Relaxed structures: P63/mmc Re(0001) on P-6m2 InSe(0001)

9 cells of Re(0001) on 4 of InSe(0001), with [2-1-10] along [11-20]; the film is strained by −2.4% and −2.4% in the plane and +1.4% along its normal. The learned potential PET-MAD placed the film on the substrate, for up to three pairs of terminations. DFT then relaxed up to 6 Å on each side of the interface, with the rest of the substrate held and the rest of the film rigid, and the same atoms of each slab alone.

The interface (In32Re54Se32), relaxed in r2SCAN+rVV10:
118
Lattice="8.0519 0 0 -4.026 6.9732 0 0 0 57.6" pbc="T T F"
Se 0.005 0.007 6.614
Se 4.031 0.007 6.614
Se -2.008 3.493 6.614
Se 2.018 3.493 6.614
In 0.005 2.331 7.885
In 4.031 2.331 7.885
In -2.008 5.817 7.885
In 2.018 5.817 7.885
In 0 2.324 10.675
In 4.026 2.324 10.675
In -2.013 5.811 10.675
In 2.013 5.811 10.675
Se 0 0 11.942
Se 4.026 0 11.942
Se -2.013 3.487 11.942
Se 2.013 3.487 11.942
Se 2.013 1.162 15.064
Se 6.039 1.162 15.064
Se 0 4.649 15.064
Se 4.026 4.649 15.064
In 0 0 16.332
In 4.026 0 16.332
In -2.013 3.487 16.332
In 2.013 3.487 16.332
In 0 0 19.12
In 4.026 0 19.12
In -2.013 3.487 19.12
In 2.013 3.487 19.12
Se 2.013 1.162 20.388
Se 6.039 1.162 20.388
Se 0 4.649 20.388
Se 4.026 4.649 20.388
Se 0 0 23.51
Se 4.026 0 23.51
Se -2.013 3.487 23.51
Se 2.013 3.487 23.51
In 0 2.324 24.777
In 4.026 2.324 24.777
In -2.013 5.811 24.777
In 2.013 5.811 24.777
In 0 2.324 27.565
In 4.026 2.324 27.565
In -2.013 5.811 27.565
In 2.013 5.811 27.565
Se 0 0 28.833
Se 4.026 0 28.833
Se -2.013 3.487 28.833
Se 2.013 3.487 28.833
Se 2.013 1.162 31.955
Se 6.039 1.162 31.955
Se 0 4.649 31.955
Se 4.026 4.649 31.955
In 4.023 0 33.206
In 8.047 0.003 33.222
In -2.015 3.489 33.206
In 2.01 3.488 33.217
In 2.09 3.435 36.038
In -1.944 3.531 36.023
In -3.81 6.838 36.034
In -0.022 6.873 36.022
Se 6.135 1.091 37.189
Se 2.107 1.168 37.545
Se 4.064 4.548 37.545
Se 0.116 4.571 37.524
Re 6.115 1.101 39.777
Re 0.747 1.107 39.891
Re 3.426 1.105 39.887
Re -0.594 3.429 39.89
Re 4.767 3.427 39.887
Re 0.744 5.747 39.888
Re 3.425 5.746 39.892
Re 2.087 3.426 39.968
Re -1.946 5.755 39.966
Re -0.608 1.872 42.003
Re 2.089 1.868 42.028
Re 4.784 1.869 42
Re -1.941 4.191 42.026
Re 0.735 4.206 42.033
Re 3.437 4.203 42.028
Re -3.287 6.528 42.027
Re -0.59 6.531 42.026
Re 2.085 6.537 42.004
Re -1.932 5.746 44.343
Re 0.749 1.099 44.356
Re 3.435 1.103 44.354
Re 6.117 1.099 44.362
Re -0.591 3.419 44.35
Re 2.091 3.424 44.357
Re 4.773 3.42 44.354
Re 0.754 5.748 44.35
Re 3.433 5.748 44.356
Re -0.575 1.863 46.556
Re 2.109 1.863 46.556
Re 4.793 1.863 46.556
Re -1.917 4.188 46.556
Re 0.767 4.188 46.556
Re 3.451 4.188 46.556
Re -3.259 6.512 46.556
Re -0.575 6.512 46.556
Re 2.109 6.512 46.556
Re 0.767 1.089 48.83
Re 3.451 1.089 48.83
Re 6.135 1.089 48.83
Re -0.575 3.413 48.83
Re 2.109 3.413 48.83
Re 4.793 3.413 48.83
Re -1.917 5.738 48.83
Re 0.767 5.738 48.83
Re 3.451 5.738 48.83
Re -0.575 1.863 51.01
Re 2.109 1.863 51.01
Re 4.793 1.863 51.01
Re -1.917 4.188 51.01
Re 0.767 4.188 51.01
Re 3.451 4.188 51.01
Re -3.259 6.512 51.01
Re -0.575 6.512 51.01
Re 2.109 6.512 51.01

The strained slab of P63/mmc Re(0001) alone (Re54), relaxed in r2SCAN+rVV10:
54
Lattice="8.0519 0 0 -4.026 6.9732 0 0 0 25.6" pbc="T T F"
Re 0.718 1.114 7.253
Re 3.402 1.114 7.253
Re 6.086 1.114 7.253
Re -0.624 3.439 7.253
Re 2.06 3.439 7.253
Re 4.744 3.439 7.253
Re -1.966 5.763 7.253
Re 0.718 5.763 7.253
Re 3.402 5.763 7.253
Re -0.61 1.881 9.391
Re 2.074 1.881 9.391
Re 4.758 1.881 9.39
Re -1.952 4.206 9.39
Re 0.732 4.206 9.391
Re 3.416 4.206 9.39
Re -3.294 6.53 9.391
Re -0.611 6.53 9.391
Re 2.074 6.53 9.391
Re 0.716 1.116 11.718
Re 3.4 1.116 11.718
Re 6.084 1.116 11.718
Re -0.626 3.44 11.718
Re 2.058 3.44 11.718
Re 4.742 3.44 11.718
Re -1.968 5.764 11.718
Re 0.716 5.764 11.718
Re 3.4 5.764 11.718
Re -0.598 1.875 13.926
Re 2.086 1.875 13.926
Re 4.77 1.875 13.926
Re -1.94 4.199 13.926
Re 0.744 4.199 13.926
Re 3.428 4.199 13.926
Re -3.282 6.524 13.926
Re -0.598 6.524 13.926
Re 2.086 6.524 13.926
Re 0.744 1.1 16.201
Re 3.428 1.1 16.201
Re 6.112 1.1 16.201
Re -0.598 3.425 16.201
Re 2.086 3.425 16.201
Re 4.77 3.425 16.201
Re -1.94 5.749 16.201
Re 0.744 5.749 16.201
Re 3.428 5.749 16.201
Re -0.598 1.875 18.38
Re 2.086 1.875 18.38
Re 4.77 1.875 18.38
Re -1.94 4.199 18.38
Re 0.744 4.199 18.38
Re 3.428 4.199 18.38
Re -3.282 6.523 18.38
Re -0.598 6.523 18.38
Re 2.086 6.523 18.38
